Relaxed structures from a DFT study of Ta on Al's site in Al7BN8 (Cm)

They can include metastable forms and reference structures, such as a clean host or a free molecule. Learned potentials proposed many of the starting structures, and made any amorphous part.

A periodic cell (Al41B6N48Ta, charge -3, atomic moments summing to 0.6 μB), relaxed in r2SCAN:
96
Lattice="9.7657 0 0.0055 4.8829 -9.1373 0.0027 -0.0177 0 -10.5579" pbc="T T T"
Al 5.007 -6.067 -10.55
Al 9.703 -6.066 -10.512
N 12.872 -6.083 -10.526
N 7.991 -3.095 -10.51
Al 9.86 -3.065 -10.541
Al 4.865 -3.032 -10.543
N 5.418 -7.61 -9.659
N 10.324 -1.512 -9.678
Al 2.45 -1.38 -9.667
N 10.333 -7.627 -9.625
Al 12.241 -7.581 -9.636
Al 7.393 -4.689 -9.562
Al 2.49 -4.578 -9.635
N 10.388 -4.577 -9.63
N 5.472 -4.53 -9.637
Al 7.386 -1.582 -9.641
N 5.52 -1.545 -9.63
Ta 7.573 -7.603 -9.421
Al 4.921 -7.593 -7.879
Al 4.973 -4.567 -7.854
Al 9.749 -4.6 -7.877
Al 9.787 -1.559 -7.892
N 3.049 -1.519 -7.881
Al 4.939 -1.485 -7.851
Al 9.82 -7.574 -7.785
N 12.774 -7.467 -7.787
N 3.048 -4.704 -7.79
N 7.894 -1.587 -7.802
N 7.871 -4.236 -7.71
B 2.27 -0.045 -7.743
N 7.987 -7.972 -7.454
Al 7.443 -6.058 -7.139
N 0.762 -0.036 -7.103
Al 12.262 -9.112 -6.957
N 5.553 -6.093 -7.005
N 10.626 -6.06 -6.982
B 12.233 -6.064 -6.994
Al 2.488 -3.058 -6.994
N 10.41 -3.062 -7.016
N 5.679 -3.007 -7.004
B 7.336 -2.978 -6.992
N 10.425 -9.129 -6.937
N 12.79 -6.076 -5.392
N 7.882 -2.985 -5.391
Al 4.918 -6.075 -5.295
N 8.028 -6.05 -5.314
Al 9.899 -6.077 -5.252
N 3.133 -3.047 -5.255
Al 5.012 -3.015 -5.26
Al 9.772 -3.044 -5.293
Al 0.222 -0.004 -5.298
Al 9.753 -9.125 -5.19
N 12.957 -9.117 -5.245
N 3.121 -0.018 -4.798
N 5.516 -7.571 -4.38
Al 12.308 -7.625 -4.366
Al 7.411 -7.536 -4.357
N 5.511 -4.569 -4.377
Al 7.395 -4.555 -4.427
Al 2.518 -4.543 -4.365
N 10.408 -4.533 -4.358
N 10.384 -1.562 -4.353
N 10.448 -7.591 -4.343
Al 2.506 -1.593 -4.282
N 5.564 -1.514 -4.337
Al 7.422 -1.469 -4.35
Al 4.979 -7.611 -2.601
Al 9.835 -7.575 -2.588
N 7.941 -4.605 -2.62
Al 9.841 -4.572 -2.584
Al 4.97 -4.546 -2.595
Al 4.951 -1.538 -2.589
Al 9.858 -1.514 -2.573
N 12.835 -7.736 -2.516
N 7.919 -7.387 -2.535
N 3.062 -4.476 -2.529
N 3.035 -1.751 -2.472
N 7.949 -1.381 -2.496
Al 7.421 -9.117 -1.811
N 10.621 -9.128 -1.776
N 5.689 -6.072 -1.77
B 7.361 -6.088 -1.767
N 5.571 -9.124 -1.74
N 10.435 -6.081 -1.693
Al 12.272 -6.092 -1.696
Al 7.397 -3.056 -1.689
N 10.589 -3.051 -1.728
B 2.477 -3.03 -1.677
N 5.552 -3.038 -1.708
B 7.365 -0.001 -1.742
N 7.871 -5.997 -0.351
N 3.256 -0.064 -0.159
N 2.982 -3.043 -0.118
N 7.865 0.001 -0.129
Al 4.894 -9.123 -0.012
Al 5.081 -0.033 -0.026

A periodic cell (Al104B15N120Ta, charge -3, atomic moments summing to 0.6 μB), relaxed in r2SCAN:
240
Lattice="9.7746 -9.1373 5.2844 -9.7746 -9.1373 -5.2844 4.8652 -9.1373 -10.5552" pbc="T T T"
N -1.84 -19.808 -13.161
Al -4.858 -16.732 -13.157
Al -0.038 -13.743 -13.16
Al 0.046 -22.843 -13.141
Al 0.046 -19.78 -13.134
Al 0.037 -16.731 -13.068
B -2.626 -18.322 -13.013
N -1.804 -17.099 -12.737
Al -2.355 -15.207 -12.394
N 0.815 -21.324 -12.294
N -4.24 -15.233 -12.28
N 0.841 -15.213 -12.268
N 0.637 -18.288 -12.224
N 2.989 -21.322 -10.693
N 2.993 -15.224 -10.682
N 3.12 -24.356 -10.563
Al -4.882 -15.223 -10.574
N -1.773 -15.198 -10.563
Al -0.033 -12.177 -10.578
N 3.105 -12.193 -10.564
N -1.928 -12.13 -10.636
Al 0.118 -21.314 -10.537
Al -0.048 -18.275 -10.475
N 3.14 -18.272 -10.536
Al 0.095 -15.221 -10.536
N -1.791 -18.288 -10.029
N 5.413 -25.894 -9.656
Al 2.499 -22.873 -9.659
Al 2.503 -19.774 -9.656
Al 2.493 -16.775 -9.659
Al -2.404 -13.715 -9.668
Al 2.473 -13.676 -9.666
N 5.483 -13.73 -9.65
N 0.6 -10.678 -9.658
Al 2.479 -10.694 -9.679
N 5.428 -10.657 -9.683
N 5.483 -22.819 -9.642
N 0.652 -19.807 -9.624
N 5.487 -19.823 -9.638
N -4.285 -16.711 -9.645
Al -2.39 -16.671 -9.586
N 0.642 -16.737 -9.631
N 5.494 -16.727 -9.643
N -4.289 -13.714 -9.644
N 0.596 -13.666 -9.646
Al 4.972 -22.854 -7.863
Al 0.05 -19.824 -7.873
Al 4.946 -19.774 -7.86
Al 9.814 -19.816 -7.865
Al 4.945 -16.756 -7.868
Al 0.041 -16.726 -7.879
Al 9.828 -16.739 -7.866
Al -4.822 -13.683 -7.867
Al 0.049 -13.706 -7.873
Al 4.943 -13.693 -7.874
N -6.755 -10.796 -7.862
Al -4.842 -10.659 -7.874
Al 4.899 -10.695 -7.9
Al 0.075 -10.641 -7.877
N 3.033 -22.968 -7.811
N 7.909 -19.854 -7.798
N 3.033 -19.666 -7.808
N 3.033 -16.874 -7.816
N 7.914 -16.61 -7.806
N -1.864 -13.799 -7.804
N 7.904 -13.843 -7.797
N 3.025 -13.581 -7.828
N 2.994 -10.8 -7.828
N -1.842 -10.516 -7.805
N 3.002 -7.474 -7.806
N 7.862 -22.522 -7.686
N -1.873 -16.527 -7.724
N 5.624 -9.18 -7.093
N -4.034 -9.133 -7.058
N 0.656 -21.329 -6.995
Al 2.497 -21.324 -7
N 5.667 -21.285 -7.003
B 7.324 -21.276 -6.978
N 10.398 -21.338 -7.014
N 0.797 -18.273 -7.038
B 2.439 -18.278 -7.024
N 5.532 -18.257 -6.997
N 10.572 -18.274 -7.026
Al 7.374 -18.245 -6.983
N -4.085 -15.212 -7.016
B -2.435 -15.22 -6.985
N 0.643 -15.215 -7.006
Al 2.481 -15.224 -7.016
N 5.696 -15.224 -7.028
B 7.335 -15.216 -7.016
N 10.417 -15.226 -7.007
B -7.326 -12.179 -7.014
N -4.242 -12.163 -7.001
Al -2.398 -12.161 -6.992
N 0.805 -12.177 -7.032
B 2.436 -12.172 -7.026
N 5.521 -12.187 -7.007
Al 7.368 -12.189 -6.973
B -2.422 -9.132 -7.028
N 0.663 -9.136 -7
Al 2.513 -9.138 -6.988
N 2.964 -18.276 -5.433
N 12.728 -18.273 -5.422
N -1.925 -15.201 -5.374
N 7.866 -15.226 -5.405
N -6.82 -12.165 -5.443
N 2.972 -12.173 -5.441
N -6.53 -9.202 -5.436
N -1.903 -9.132 -5.405
N 2.98 -6.091 -5.41
N 3.12 -21.323 -5.271
Al 4.997 -21.306 -5.259
Al 0.101 -18.276 -5.285
Al 4.867 -18.262 -5.286
N 8.012 -18.253 -5.255
Al 9.889 -18.267 -5.265
Al -0.027 -15.217 -5.294
N 3.127 -15.221 -5.299
Al 5.004 -15.224 -5.271
Al 9.766 -15.225 -5.284
Al -4.926 -12.155 -5.284
N -1.751 -12.172 -5.268
Al 0.123 -12.172 -5.276
Al 4.875 -12.187 -5.287
Al -4.705 -9.177 -5.306
Al -0.003 -9.132 -5.285
N 3.172 -9.142 -5.268
Al 5.102 -9.148 -5.285
Al 0.119 -6.102 -5.26
N 8.01 -12.189 -5.237
N -1.762 -6.111 -5.246
N 0.595 -19.819 -4.379
Al 2.475 -19.832 -4.399
N 5.481 -19.753 -4.361
Al 7.366 -19.737 -4.355
Al -2.404 -16.781 -4.387
N 5.497 -16.766 -4.369
Al 7.377 -16.767 -4.367
N 0.59 -16.727 -4.396
Al 2.471 -16.716 -4.428
N 10.386 -16.722 -4.367
Al 12.276 -16.71 -4.381
N -4.296 -13.664 -4.369
Al -2.411 -13.651 -4.371
N 0.605 -13.72 -4.39
Al 2.486 -13.719 -4.421
N 5.501 -13.688 -4.367
Al 7.379 -13.684 -4.358
N 10.385 -13.735 -4.359
N -4.239 -10.694 -4.357
Al -2.378 -10.688 -4.365
N 0.624 -10.63 -4.369
Al 2.516 -10.624 -4.374
Al -7.323 -10.509 -4.382
Al 2.522 -7.653 -4.381
Al -2.428 -7.595 -4.36
N 0.631 -7.644 -4.365
N 0.614 -4.553 -4.37
Al 2.496 -4.543 -4.38
N 5.483 -10.714 -4.346
N -4.325 -7.638 -4.35
Al 7.375 -10.736 -4.247
Ta -7.087 -7.595 -4.142
Al 0.054 -16.762 -2.61
Al 9.856 -16.759 -2.585
Al 4.943 -16.732 -2.587
N 3.026 -16.633 -2.626
N 3.042 -13.788 -2.629
Al 0.067 -13.688 -2.61
Al 4.948 -13.727 -2.583
Al 9.839 -13.699 -2.581
Al 0.087 -10.676 -2.585
Al 4.948 -10.664 -2.574
Al 0.073 -7.612 -2.591
Al 4.961 -7.621 -2.589
Al 0.073 -4.587 -2.595
N -1.862 -16.881 -2.546
N 7.939 -16.872 -2.526
N -1.851 -13.568 -2.54
N 7.925 -13.612 -2.51
N -1.829 -10.78 -2.526
N 3.033 -10.542 -2.511
N 3.044 -7.743 -2.526
N -1.846 -7.503 -2.529
N -1.834 -4.704 -2.526
N 3.036 -4.453 -2.538
N 7.91 -10.884 -2.416
Al 2.494 -18.262 -1.781
N 0.782 -15.227 -1.806
B 2.461 -15.235 -1.821
N 0.812 -3.051 -1.767
N 0.651 -18.271 -1.744
Al -2.378 -15.222 -1.725
N 5.537 -15.238 -1.699
Al 7.374 -15.241 -1.691
N 10.584 -15.227 -1.732
B 12.22 -15.229 -1.724
B -2.422 -12.184 -1.722
N 0.666 -12.19 -1.73
Al 2.51 -12.222 -1.689
N 5.694 -12.2 -1.721
B 7.343 -12.189 -1.678
B 2.459 -9.15 -1.722
Al -2.396 -9.145 -1.695
N 0.828 -9.14 -1.744
N 5.547 -9.139 -1.732
Al 7.393 -9.134 -1.749
B -2.425 -6.082 -1.711
N 0.665 -6.098 -1.73
Al 2.507 -6.095 -1.715
Al -2.407 -3.06 -1.73
N 2.969 -15.188 -0.407
N 7.868 -12.209 -0.083
N 2.983 -9.151 -0.127
Al -0.002 -18.266 -0.014
Al 0.16 -15.214 -0.01
Al 4.813 -15.219 0.042
Al 0.028 -12.196 -0.003
Al 4.986 -12.204 0.03
Al 9.76 -12.193 0
Al 0.146 -9.142 0.016
Al 4.883 -9.144 -0.014
N 8.002 -9.137 0.006
Al 0.014 -6.093 -0.009
N 3.127 -6.084 0.019
Al 5.003 -6.079 0.017
Al 0.121 -3.057 -0.012
N 3.118 -12.249 0.054
Al 7.368 -13.754 0.928
N 5.51 -13.726 0.924
Al 2.505 -10.733 0.919
N 5.491 -10.639 0.909
Al 7.371 -10.636 0.9
Al 2.507 -7.587 0.904
N 5.488 -7.636 0.906
Al 2.498 -4.57 0.899
Al 2.535 -13.871 1
Al 9.835 -10.649 2.688
N 7.918 -10.54 2.745
B 7.336 -9.138 3.549

A periodic cell (Al41B6N48Ta, charge -3, atomic moments summing to 0.6 μB), relaxed in r2SCAN:
96
Lattice="9.7657 0 0.0055 4.8829 -9.1373 0.0027 -0.0177 0 -10.5579" pbc="T T T"
Al 4.885 -3.036 -10.554
Al 5.043 -6.088 -10.506
N 12.906 -6.105 -10.541
Al 9.729 -6.048 -10.529
N 8 -3.075 -10.492
Al 9.869 -3.065 -10.529
N 5.487 -7.645 -9.674
Al 2.531 -4.608 -9.651
Al 2.496 -1.517 -9.68
N 10.394 -7.64 -9.645
Al 12.289 -7.603 -9.64
N 10.443 -4.566 -9.645
N 5.456 -4.515 -9.632
N 5.529 -1.551 -9.636
Al 7.403 -1.568 -9.624
N 10.388 -1.514 -9.649
Ta 7.743 -7.419 -9.548
Al 7.375 -4.688 -9.503
Al 5.032 -7.589 -7.894
Al 9.755 -4.624 -7.905
Al 4.956 -1.489 -7.87
Al 9.853 -1.547 -7.864
Al 9.84 -7.565 -7.834
N 12.845 -7.471 -7.791
N 3.069 -4.718 -7.797
Al 4.985 -4.567 -7.848
N 7.944 -1.567 -7.79
N 3.052 -1.495 -7.848
N 7.89 -4.202 -7.689
N 7.984 -7.947 -7.582
Al 7.427 -6.065 -7.236
N 10.458 -9.125 -6.995
Al 12.288 -9.093 -6.977
N 5.559 -6.079 -6.986
N 10.661 -6.074 -6.999
B 12.259 -6.081 -7.006
Al 2.495 -3.092 -7.008
N 10.422 -3.08 -7.01
N 5.692 -2.994 -7
B 7.358 -2.968 -6.979
B 2.482 -0.059 -6.962
N 0.826 -0.026 -7.017
N 12.796 -6.086 -5.379
N 7.867 -2.984 -5.363
N 2.987 -0.116 -5.434
Al 9.768 -9.127 -5.289
Al 4.921 -6.09 -5.29
N 8.024 -6.09 -5.35
Al 9.896 -6.096 -5.28
N 3.124 -3.079 -5.269
Al 9.761 -3.056 -5.296
Al 4.999 -3.025 -5.27
Al 0.15 -0.007 -5.265
N 12.925 -9.131 -5.242
Al 7.434 -7.647 -4.479
Al 7.375 -4.593 -4.464
N 5.54 -7.591 -4.378
N 10.457 -7.63 -4.401
Al 12.315 -7.63 -4.364
Al 2.491 -4.562 -4.373
N 5.498 -4.572 -4.378
N 10.374 -4.551 -4.353
Al 2.502 -1.594 -4.362
N 10.387 -1.565 -4.359
N 5.498 -1.486 -4.352
Al 7.383 -1.469 -4.342
N 8.092 -7.945 -2.814
Al 9.871 -7.67 -2.624
Al 5.051 -7.607 -2.585
N 7.888 -4.582 -2.625
Al 9.824 -4.612 -2.569
Al 4.926 -4.508 -2.611
Al 4.943 -1.514 -2.582
Al 9.862 -1.524 -2.579
N 12.879 -7.735 -2.522
N 3.033 -4.483 -2.534
N 3.03 -1.782 -2.534
N 7.956 -1.381 -2.508
N 5.713 -5.997 -1.763
Al 2.539 -0.101 -1.764
N 10.431 -6.136 -1.733
Al 12.274 -6.123 -1.699
B 7.218 -5.605 -1.658
B 2.471 -3.08 -1.733
N 10.578 -3.072 -1.735
N 5.551 -3.022 -1.724
Al 7.395 -2.994 -1.666
N 0.695 -0.012 -1.733
N 5.793 -0.02 -1.75
B 7.394 -0.018 -1.71
N 7.905 -5.838 -0.444
N 3.01 -3.076 -0.148
N 3.202 -0.114 -0.069
N 7.917 -0.02 -0.124
Al 4.939 -9.135 -0.002
Al 5.064 -0.029 -0.013

A periodic cell (Al104B15N120Ta, charge -3, atomic moments summing to 0.7 μB), relaxed in r2SCAN:
240
Lattice="9.7746 -9.1373 5.2844 -9.7746 -9.1373 -5.2844 4.8652 -9.1373 -10.5552" pbc="T T T"
Al 0.049 -19.782 -13.153
Al -4.764 -16.721 -13.169
Al -0.045 -13.76 -13.189
Al 0.065 -22.858 -13.148
N -1.849 -19.766 -13.095
Al 0.03 -16.703 -13.114
N -1.818 -17.075 -12.82
Al -2.383 -15.188 -12.5
N 0.805 -21.322 -12.304
N 0.654 -18.276 -12.284
N -4.255 -15.21 -12.263
N 0.864 -15.213 -12.28
B -2.441 -18.295 -12.199
N 2.958 -21.307 -10.709
N 2.99 -15.228 -10.679
N 3.135 -24.352 -10.557
N -1.932 -18.339 -10.604
Al -0.035 -18.277 -10.579
N 3.126 -18.267 -10.556
Al -4.889 -15.226 -10.57
N -1.776 -15.211 -10.62
Al 0.089 -15.22 -10.569
Al -0.025 -12.182 -10.583
N 3.126 -12.194 -10.557
N -1.922 -12.126 -10.622
Al 0.114 -21.325 -10.546
N 5.438 -25.924 -9.668
Al 2.513 -22.87 -9.655
N 0.597 -19.775 -9.653
Al 2.475 -19.762 -9.679
N 0.593 -16.772 -9.663
Al 2.474 -16.778 -9.674
Al -2.395 -16.704 -9.707
Al -2.4 -13.735 -9.7
N 0.602 -13.681 -9.654
Al 2.48 -13.678 -9.665
N 0.627 -10.689 -9.658
Al 2.505 -10.696 -9.669
N 5.429 -22.771 -9.627
N 5.482 -19.8 -9.637
N -4.281 -16.73 -9.647
N 5.498 -16.726 -9.641
N -4.284 -13.722 -9.647
N 5.492 -13.741 -9.641
N 5.484 -10.659 -9.645
Al 0.059 -19.819 -7.877
Al 4.938 -19.769 -7.86
Al 9.828 -19.819 -7.859
Al 4.945 -16.756 -7.868
Al 0.058 -16.741 -7.887
Al 9.844 -16.745 -7.86
Al -4.816 -13.702 -7.876
Al 0.06 -13.72 -7.884
Al 4.949 -13.699 -7.867
Al -4.842 -10.675 -7.864
Al 4.964 -10.674 -7.863
Al 0.086 -10.648 -7.884
N 3.025 -22.972 -7.802
Al 4.957 -22.838 -7.845
N 7.92 -19.828 -7.789
N 3.018 -19.682 -7.847
N 3.028 -16.872 -7.84
N -1.858 -16.622 -7.83
N 7.925 -16.608 -7.797
N 7.921 -13.857 -7.8
N -1.855 -13.841 -7.825
N 3.032 -13.584 -7.82
N -6.751 -10.932 -7.82
N 3.04 -10.792 -7.817
N -1.823 -10.538 -7.802
N 3.045 -7.486 -7.8
N 7.871 -22.471 -7.674
N 0.656 -21.325 -7.01
Al 2.499 -21.325 -7.001
N 5.664 -21.267 -6.993
B 7.332 -21.255 -6.964
N 10.408 -21.348 -7.016
N 0.797 -18.28 -7.047
B 2.448 -18.308 -7.036
N 5.532 -18.255 -6.998
N 10.602 -18.275 -7.025
Al 7.375 -18.237 -6.97
N -4.065 -15.236 -7.029
B -2.433 -15.232 -7.028
N 0.653 -15.231 -7.018
Al 2.495 -15.238 -7.007
N 5.704 -15.225 -7.022
B 7.35 -15.226 -7.009
N 10.439 -15.232 -7.004
B -7.307 -12.221 -7.036
N -4.228 -12.193 -7.008
Al -2.389 -12.187 -7.011
N 0.819 -12.185 -7.039
B 2.454 -12.176 -7.022
N 5.535 -12.198 -6.992
Al 7.381 -12.216 -6.981
N -4 -9.177 -7.028
B -2.415 -9.164 -7
N 5.684 -9.158 -6.997
N 0.675 -9.142 -7.007
Al 2.52 -9.134 -6.996
N 2.964 -18.315 -5.519
N 12.759 -18.287 -5.42
N -1.905 -15.233 -5.418
N 7.89 -15.222 -5.404
N -6.79 -12.236 -5.414
N 2.972 -12.182 -5.431
N -1.88 -9.144 -5.403
N 2.977 -6.1 -5.401
N 3.12 -21.331 -5.271
Al 4.998 -21.306 -5.253
Al 0.128 -18.278 -5.277
Al 4.865 -18.258 -5.278
N 8.039 -18.265 -5.251
Al 9.917 -18.276 -5.265
Al -0.007 -15.234 -5.3
N 3.13 -15.245 -5.277
Al 5.015 -15.238 -5.26
Al 9.79 -15.228 -5.282
Al -4.898 -12.194 -5.292
N -1.751 -12.184 -5.282
Al 0.121 -12.173 -5.288
Al 4.871 -12.197 -5.28
N -6.605 -9.269 -5.343
Al -4.749 -9.185 -5.299
Al -9.734 -9.139 -5.298
Al 0.007 -9.135 -5.292
N 3.129 -9.146 -5.256
Al 5.008 -9.146 -5.255
Al 0.118 -6.101 -5.27
N 8.007 -12.208 -5.245
N 0.618 -19.823 -4.376
Al 2.504 -19.832 -4.379
N 5.477 -19.754 -4.352
Al -2.372 -16.788 -4.374
Al 2.513 -16.802 -4.44
N 5.561 -16.769 -4.401
Al 7.411 -16.772 -4.373
N 0.622 -16.726 -4.388
N 10.414 -16.727 -4.367
Al 12.317 -16.718 -4.374
N -4.272 -13.694 -4.375
Al -2.396 -13.674 -4.396
N 0.589 -13.722 -4.393
Al 2.466 -13.734 -4.426
Al 7.37 -13.694 -4.355
N 10.394 -13.729 -4.36
Al -7.275 -10.662 -4.379
N -4.252 -10.716 -4.369
Al -2.386 -10.694 -4.382
N 0.618 -10.637 -4.371
Al 2.498 -10.637 -4.368
N -4.299 -7.654 -4.375
Al -2.425 -7.599 -4.376
N 0.624 -7.642 -4.368
Al 2.503 -7.647 -4.374
N 0.613 -4.552 -4.373
Al 2.497 -4.551 -4.379
Al 7.368 -19.737 -4.343
N 5.484 -13.691 -4.349
N 5.474 -10.704 -4.348
Al 7.36 -10.729 -4.338
Ta -6.931 -7.426 -4.268
N 3.203 -17.128 -2.816
Al 4.975 -16.821 -2.62
Al 9.864 -16.765 -2.59
Al 0.144 -16.744 -2.587
N 2.992 -13.704 -2.614
Al 4.932 -13.745 -2.563
Al 9.846 -13.705 -2.583
N -1.863 -13.565 -2.553
Al 0.03 -13.636 -2.617
Al 0.069 -10.651 -2.593
Al 4.954 -10.662 -2.569
Al 0.07 -7.603 -2.595
Al 4.967 -7.633 -2.59
Al 0.081 -4.59 -2.592
N -1.804 -16.868 -2.541
N 7.953 -16.878 -2.527
N 7.923 -13.599 -2.515
N -1.84 -10.779 -2.543
N 7.915 -10.807 -2.509
N 3.038 -10.511 -2.515
N 3.049 -7.749 -2.527
N -1.834 -7.492 -2.541
N -1.819 -4.698 -2.534
N 3.044 -4.5 -2.539
Al 2.517 -18.4 -1.756
N 0.804 -15.13 -1.773
N 0.82 -3.067 -1.752
N 0.67 -18.29 -1.741
N 5.521 -15.275 -1.728
Al 7.361 -15.252 -1.702
Al -2.356 -15.228 -1.72
N 10.596 -15.235 -1.738
B 12.238 -15.235 -1.725
B 2.309 -14.732 -1.653
B -2.439 -12.175 -1.733
N 0.647 -12.152 -1.725
N 5.698 -12.199 -1.728
B 7.337 -12.197 -1.704
Al 2.489 -12.122 -1.66
Al -2.386 -9.131 -1.727
N 0.828 -9.127 -1.746
B 2.467 -9.133 -1.725
N 5.549 -9.143 -1.719
Al 7.389 -9.137 -1.719
B -2.422 -6.077 -1.726
N 0.669 -6.102 -1.723
Al 2.508 -6.115 -1.709
Al -2.398 -3.064 -1.728
N 2.989 -14.976 -0.442
N 7.888 -12.187 -0.127
N 2.988 -9.141 -0.124
Al 4.824 -15.189 0.033
N 8.015 -15.245 0.023
Al -0.001 -12.163 0
Al 4.981 -12.193 0.035
Al 9.779 -12.186 -0.008
Al 0.137 -9.13 0.012
Al 4.886 -9.146 0
N 8.025 -9.142 0.01
Al 0.011 -6.096 -0.006
N 3.147 -6.112 0.018
Al 5.023 -6.103 0.013
Al 0.139 -3.059 0.004
Al 0.179 -15.214 0.053
N 3.113 -12.2 0.068
N 5.547 -13.701 0.907
Al 7.389 -13.74 0.912
Al 2.5 -10.704 0.94
N 5.507 -10.635 0.913
Al 7.383 -10.639 0.901
Al 2.51 -7.596 0.914
N 5.516 -7.646 0.916
Al 2.508 -4.619 0.908
Al 2.485 -13.816 1.066
Al 9.848 -10.659 2.689
N 7.935 -10.547 2.742
B 7.368 -9.144 3.556

A periodic cell (Al41B6N48Ta, charge -1, atomic moments summing to 0.6 μB), relaxed in r2SCAN:
96
Lattice="9.7657 0 0.0055 4.8829 -9.1373 0.0027 -0.0177 0 -10.5579" pbc="T T T"
Al 4.895 -3.056 -10.55
Al 4.92 -6.072 -10.542
N 12.829 -6.084 -10.531
N 8.012 -3.049 -10.535
Al 9.883 -3.027 -10.547
N 10.298 -7.586 -9.655
N 5.424 -7.607 -9.602
Al 12.206 -7.572 -9.625
Ta 7.442 -7.527 -9.644
Al 2.471 -4.587 -9.631
N 5.503 -4.567 -9.648
Al 7.425 -4.6 -9.605
N 10.365 -4.56 -9.638
N 5.507 -1.563 -9.626
Al 7.379 -1.562 -9.637
Al 2.496 -1.52 -9.622
N 10.379 -1.474 -9.635
Al 4.968 -4.569 -7.86
Al 9.772 -4.562 -7.869
Al 4.93 -1.503 -7.854
Al 9.813 -1.54 -7.852
Al 4.922 -7.608 -7.802
Al 9.761 -7.587 -7.846
N 12.773 -7.475 -7.79
N 3.036 -4.709 -7.8
N 7.909 -1.575 -7.82
N 3.018 -1.457 -7.79
N 7.879 -4.27 -7.748
N 7.85 -7.936 -7.634
Al 7.428 -6.065 -7.12
N 10.39 -9.114 -6.997
Al 12.231 -9.117 -6.977
N 5.556 -6.087 -7.007
N 10.576 -6.081 -7.019
B 12.211 -6.087 -7.001
Al 2.482 -3.08 -6.974
N 10.41 -3.053 -7
N 5.672 -3.015 -7.02
B 7.341 -2.981 -7.003
N 0.778 -0.032 -6.987
B 2.417 -0.067 -6.942
N 7.844 -2.966 -5.478
N 12.763 -6.101 -5.41
Al 4.9 -6.088 -5.291
N 8.005 -6.07 -5.313
Al 9.88 -6.074 -5.267
Al 9.74 -3.058 -5.278
N 3.134 -3.049 -5.252
Al 5.006 -3.034 -5.265
N 2.948 -0.052 -5.345
Al 4.849 -0.005 -5.277
N 12.869 -9.122 -5.247
Al 0.092 -0.019 -5.245
Al 7.397 -4.514 -4.458
N 5.477 -7.599 -4.367
Al 7.357 -7.574 -4.416
N 10.344 -7.632 -4.364
Al 12.228 -7.631 -4.376
Al 2.531 -4.552 -4.376
N 5.505 -4.589 -4.377
N 10.447 -4.549 -4.405
N 5.49 -1.494 -4.353
Al 7.373 -1.489 -4.352
Al 2.469 -1.585 -4.338
N 10.349 -1.563 -4.338
N 8.087 -4.188 -2.832
Al 4.893 -7.672 -2.607
N 7.879 -7.566 -2.556
Al 9.81 -7.577 -2.585
Al 5.016 -4.571 -2.59
Al 9.847 -4.497 -2.642
Al 4.956 -1.538 -2.579
Al 9.8 -1.54 -2.567
N 12.766 -7.71 -2.531
N 3.081 -4.451 -2.522
N 3.044 -1.678 -2.508
N 7.894 -1.278 -2.492
N 10.579 -9.113 -1.759
B 12.209 -9.106 -1.76
N 5.654 -6.18 -1.739
Al 12.238 -6.065 -1.718
N 10.395 -6.047 -1.748
B 2.478 -3.038 -1.71
N 5.556 -3.045 -1.71
Al 7.406 -2.967 -1.727
N 10.644 -3.029 -1.721
N 0.634 -0.02 -1.712
Al 2.477 -0.05 -1.699
B 7.148 -6.58 -1.562
N 7.875 -5.998 -0.407
N 12.721 -9.111 -0.098
N 3.01 -3.056 -0.103
Al 14.617 -9.133 0.008
Al 9.755 -6.031 -0.015
N 3.241 -0.079 -0.006
Al 5.096 -0.034 0
